Relaxed structures from a DFT study of these cases:
- Ni (Fm-3m)
- pseudomorphic Ni on bare TiN(111), ending in Ti

They can include metastable forms and reference structures, such as a clean host or a free molecule. Learned potentials proposed many of the starting structures, and made any amorphous part.

Whole layers (N3NiOTi4, net moment 0.3 μB), relaxed in r2SCAN+rVV10 with the first 4 atoms held:
9
Lattice="2.5869 -1.4935 0 0 2.9871 0 0 0 30.2" pbc="T T F"
O 0 0 2
Ti 1.725 0 2.95
N 0.862 1.494 4.169
Ti 0 0 5.389
N 1.725 0 6.62
Ti 0.862 1.493 7.868
N 0 0 9.053
Ti 1.724 0 10.255
Ni 0 2.987 12.044

Whole layers (N3NiOTi4, net moment 0.6 μB), relaxed in r2SCAN+rVV10 with the first 4 atoms held:
9
Lattice="2.5869 -1.4935 0 0 2.9871 0 0 0 30.2" pbc="T T F"
O 0 0 2
Ti 1.725 0 2.95
N 0.862 1.494 4.169
Ti 0 0 5.389
N 1.724 0 6.617
Ti 0.862 1.494 7.84
N 0 0 9.067
Ti 1.725 -0.001 10.252
Ni 0.863 1.492 12.04

Whole layers (N3NiOTi4), relaxed in PBEsol with the first 4 atoms held:
9
Lattice="2.5869 -1.4935 0 0 2.9871 0 0 0 30.2" pbc="T T F"
O 0 0 2
Ti 1.725 0 2.95
N 0.862 1.494 4.169
Ti 0 0 5.389
N 1.725 0 6.604
Ti 0.862 1.494 7.823
N 0 0 9.041
Ti 1.725 0 10.197
Ni 0.862 1.493 11.969

Whole layers (N3NiOTi4), relaxed in rev-vdW-DF2 with the first 4 atoms held:
9
Lattice="2.5869 -1.4935 0 0 2.9871 0 0 0 30.2" pbc="T T F"
O 0 0 2
Ti 1.725 0 2.95
N 0.862 1.494 4.169
Ti 0 0 5.389
N 1.725 0 6.623
Ti 0.862 1.494 7.856
N 0 0 9.083
Ti 1.725 0 10.255
Ni 0.862 1.493 12.052

Whole layers (N3NiOTi4), relaxed in RPBE with the first 4 atoms held:
9
Lattice="2.5869 -1.4935 0 0 2.9871 0 0 0 30.2" pbc="T T F"
O 0 0 2
Ti 1.725 0 2.95
N 0.862 1.494 4.169
Ti 0 0 5.389
N 1.725 0 6.654
Ti 0.862 1.494 7.909
N 0 0 9.152
Ti 1.725 0 10.342
Ni 0.862 1.493 12.203

Whole layers (N3Ni2OTi4, net moment 1.7 μB), relaxed in r2SCAN+rVV10 with the first 4 atoms held:
10
Lattice="2.5869 -1.4935 0 0 2.9871 0 0 0 30.2" pbc="T T F"
O 0 0 2
Ti 1.725 0 2.95
N 0.862 1.494 4.169
Ti 0 0 5.389
N 1.725 0 6.616
Ti 0.862 1.494 7.84
N 0 0 9.069
Ti 1.725 0 10.237
Ni 0.862 1.493 12.123
Ni 0 0 13.813

Whole layers (N3Ni2OTi4, net moment 1.5 μB), relaxed in r2SCAN+rVV10 with the first 4 atoms held:
10
Lattice="2.5869 -1.4935 0 0 2.9871 0 0 0 30.2" pbc="T T F"
O 0 0 2
Ti 1.725 0 2.95
N 0.862 1.494 4.169
Ti 0 0 5.389
N 1.725 0 6.617
Ti 0.863 1.493 7.837
N 0 0 9.064
Ti 1.724 0.001 10.243
Ni 0.863 1.493 12.096
Ni 1.725 -0.001 13.764

Whole layers (N3Ni2OTi4, net moment 1.7 μB), relaxed in r2SCAN+rVV10 with the first 4 atoms held:
10
Lattice="2.5869 -1.4935 0 0 2.9871 0 0 0 30.2" pbc="T T F"
O 0 0 2
Ti 1.725 0 2.95
N 0.862 1.494 4.169
Ti 0 0 5.389
N 1.725 0 6.622
Ti 0.862 1.494 7.87
N 0 0 9.052
Ti 1.725 0 10.241
Ni 0 0 12.16
Ni 0.862 1.494 13.844

Whole layers (N3Ni2OTi4, net moment 1.6 μB), relaxed in r2SCAN+rVV10 with the first 4 atoms held:
10
Lattice="2.5869 -1.4935 0 0 2.9871 0 0 0 30.2" pbc="T T F"
O 0 0 2
Ti 1.725 0 2.95
N 0.862 1.494 4.169
Ti 0 0 5.389
N 1.725 0 6.622
Ti 0.862 1.493 7.872
N 0 0 9.047
Ti 1.724 0 10.246
Ni 2.586 -1.491 12.126
Ni 1.723 0.003 13.792

Whole layers (N3Ni2OTi4, net moment 1.1 μB), relaxed in PBEsol with the first 4 atoms held:
10
Lattice="2.5869 -1.4935 0 0 2.9871 0 0 0 30.2" pbc="T T F"
O 0 0 2
Ti 1.725 0 2.95
N 0.862 1.494 4.169
Ti 0 0 5.389
N 1.725 0 6.605
Ti 0.862 1.494 7.82
N 0 0 9.038
Ti 1.725 0 10.187
Ni 0.862 1.493 12.054
Ni 1.725 0 13.655

Whole layers (N3Ni2OTi4, net moment 1.1 μB), relaxed in rev-vdW-DF2 with the first 4 atoms held:
10
Lattice="2.5869 -1.4935 0 0 2.9871 0 0 0 30.2" pbc="T T F"
O 0 0 2
Ti 1.725 0 2.95
N 0.862 1.494 4.169
Ti 0 0 5.389
N 1.725 0 6.623
Ti 0.862 1.494 7.851
N 0 0 9.079
Ti 1.725 0 10.246
Ni 0.862 1.493 12.126
Ni 1.725 0 13.787

Whole layers (N3Ni2OTi4, net moment 1.2 μB), relaxed in RPBE with the first 4 atoms held:
10
Lattice="2.5869 -1.4935 0 0 2.9871 0 0 0 30.2" pbc="T T F"
O 0 0 2
Ti 1.725 0 2.95
N 0.862 1.494 4.169
Ti 0 0 5.389
N 1.725 0 6.654
Ti 0.862 1.494 7.903
N 0 0 9.147
Ti 1.725 0 10.331
Ni 0.862 1.493 12.279
Ni 1.725 0 14.044

Whole layers (N3Ni3OTi4, net moment 2.3 μB), relaxed in r2SCAN+rVV10 with the first 4 atoms held:
11
Lattice="2.5869 -1.4935 0 0 2.9871 0 0 0 30.2" pbc="T T F"
O 0 0 2
Ti 1.725 0 2.95
N 0.862 1.494 4.169
Ti 0 0 5.389
N 1.724 0 6.618
Ti 0.862 1.494 7.841
N 2.586 -1.494 9.064
Ti 1.723 -0.002 10.246
Ni 0.864 1.497 12.1
Ni 1.753 0.047 13.802
Ni 0.045 0.076 15.371

Whole layers (N3Ni3OTi4, net moment 2.2 μB), relaxed in r2SCAN+rVV10 with the first 4 atoms held:
11
Lattice="2.5869 -1.4935 0 0 2.9871 0 0 0 30.2" pbc="T T F"
O 0 0 2
Ti 1.725 0 2.95
N 0.862 1.494 4.169
Ti 0 0 5.389
N 1.724 0 6.618
Ti 0.861 1.494 7.842
N 2.586 1.494 9.065
Ti 1.724 0 10.246
Ni 0.87 1.494 12.098
Ni 1.713 0.001 13.766
Ni 0.862 1.495 15.318

Whole layers (N3Ni3OTi4, net moment 2.5 μB), relaxed in r2SCAN+rVV10 with the first 4 atoms held:
11
Lattice="2.5869 -1.4935 0 0 2.9871 0 0 0 30.2" pbc="T T F"
O 0 0 2
Ti 1.725 0 2.95
N 0.862 1.494 4.169
Ti 0 0 5.389
N 1.725 0 6.617
Ti 0.863 1.493 7.84
N 0 2.987 9.066
Ti 1.722 0.004 10.241
Ni 0.892 1.445 12.123
Ni 2.546 -1.421 13.873
Ni 1.678 0.083 15.429

Whole layers (N3Ni3OTi4, net moment 2.4 μB), relaxed in r2SCAN+rVV10 with the first 4 atoms held:
11
Lattice="2.5869 -1.4935 0 0 2.9871 0 0 0 30.2" pbc="T T F"
O 0 0 2
Ti 1.725 0 2.95
N 0.862 1.494 4.169
Ti 0 0 5.389
N 1.725 0 6.617
Ti 0.862 1.493 7.842
N 0 0 9.067
Ti 1.725 0 10.239
Ni 0.862 1.494 12.13
Ni 0 2.987 13.806
Ni 0.862 1.493 15.32

Whole layers (N3Ni3OTi4, net moment 2.2 μB), relaxed in r2SCAN+rVV10 with the first 4 atoms held:
11
Lattice="2.5869 -1.4935 0 0 2.9871 0 0 0 30.2" pbc="T T F"
O 0 0 2
Ti 1.725 0 2.95
N 0.862 1.494 4.169
Ti 0 0 5.389
N 1.725 0 6.62
Ti 0.862 1.494 7.873
N 0 0 9.048
Ti 1.724 0 10.245
Ni 0.006 -0.001 12.122
Ni 1.77 -0.001 13.809
Ni 0.946 1.492 15.379

Whole layers (N3Ni3OTi4, net moment 2.2 μB), relaxed in r2SCAN+rVV10 with the first 4 atoms held:
11
Lattice="2.5869 -1.4935 0 0 2.9871 0 0 0 30.2" pbc="T T F"
O 0 0 2
Ti 1.725 0 2.95
N 0.862 1.494 4.169
Ti 0 0 5.389
N 1.724 0 6.62
Ti 0.863 1.494 7.872
N 0 0 9.047
Ti 1.725 0 10.245
Ni 0.006 0.009 12.116
Ni 1.726 0.001 13.777
Ni 0.009 0.016 15.332

Whole layers (N3Ni3OTi4, net moment 2.4 μB), relaxed in r2SCAN+rVV10 with the first 4 atoms held:
11
Lattice="2.5869 -1.4935 0 0 2.9871 0 0 0 30.2" pbc="T T F"
O 0 0 2
Ti 1.725 0 2.95
N 0.862 1.494 4.169
Ti 0 0 5.389
N 1.724 0 6.62
Ti 0.863 1.494 7.872
N 0 2.987 9.052
Ti 1.724 -0.002 10.24
Ni 2.546 1.422 12.154
Ni 0.892 1.544 13.895
Ni 1.76 0.06 15.453

Whole layers (N3Ni3OTi4, net moment 2.3 μB), relaxed in r2SCAN+rVV10 with the first 4 atoms held:
11
Lattice="2.5869 -1.4935 0 0 2.9871 0 0 0 30.2" pbc="T T F"
O 0 0 2
Ti 1.725 0 2.95
N 0.862 1.494 4.169
Ti 0 0 5.389
N 1.725 0 6.62
Ti 0.862 1.493 7.87
N 0 0 9.053
Ti 1.724 0 10.238
Ni 2.586 -1.492 12.155
Ni 0.862 1.495 13.831
Ni 2.586 -1.492 15.345

Whole layers (N3Ni3OTi4, net moment 1.5 μB), relaxed in PBEsol with the first 4 atoms held:
11
Lattice="2.5869 -1.4935 0 0 2.9871 0 0 0 30.2" pbc="T T F"
O 0 0 2
Ti 1.725 0 2.95
N 0.862 1.494 4.169
Ti 0 0 5.389
N 1.725 0 6.605
Ti 0.862 1.494 7.823
N 0 0 9.04
Ti 1.725 0 10.192
Ni 0.862 1.493 12.041
Ni 1.725 0 13.665
Ni 0.862 1.493 15.217

Whole layers (N3Ni3OTi4, net moment 1.5 μB), relaxed in rev-vdW-DF2 with the first 4 atoms held:
11
Lattice="2.5869 -1.4935 0 0 2.9871 0 0 0 30.2" pbc="T T F"
O 0 0 2
Ti 1.725 0 2.95
N 0.862 1.494 4.169
Ti 0 0 5.389
N 1.725 0 6.624
Ti 0.862 1.493 7.854
N 0 0 9.081
Ti 1.725 0 10.252
Ni 0.862 1.493 12.115
Ni 1.724 -0.001 13.795
Ni 0.862 1.493 15.392

Whole layers (N3Ni3OTi4, net moment 1.7 μB), relaxed in RPBE with the first 4 atoms held:
11
Lattice="2.5869 -1.4935 0 0 2.9871 0 0 0 30.2" pbc="T T F"
O 0 0 2
Ti 1.725 0 2.95
N 0.862 1.494 4.169
Ti 0 0 5.389
N 1.725 0 6.654
Ti 0.862 1.493 7.906
N 0 0 9.148
Ti 1.725 0 10.335
Ni 0.862 1.493 12.275
Ni 1.724 -0.001 14.064
Ni 0.862 1.493 15.734
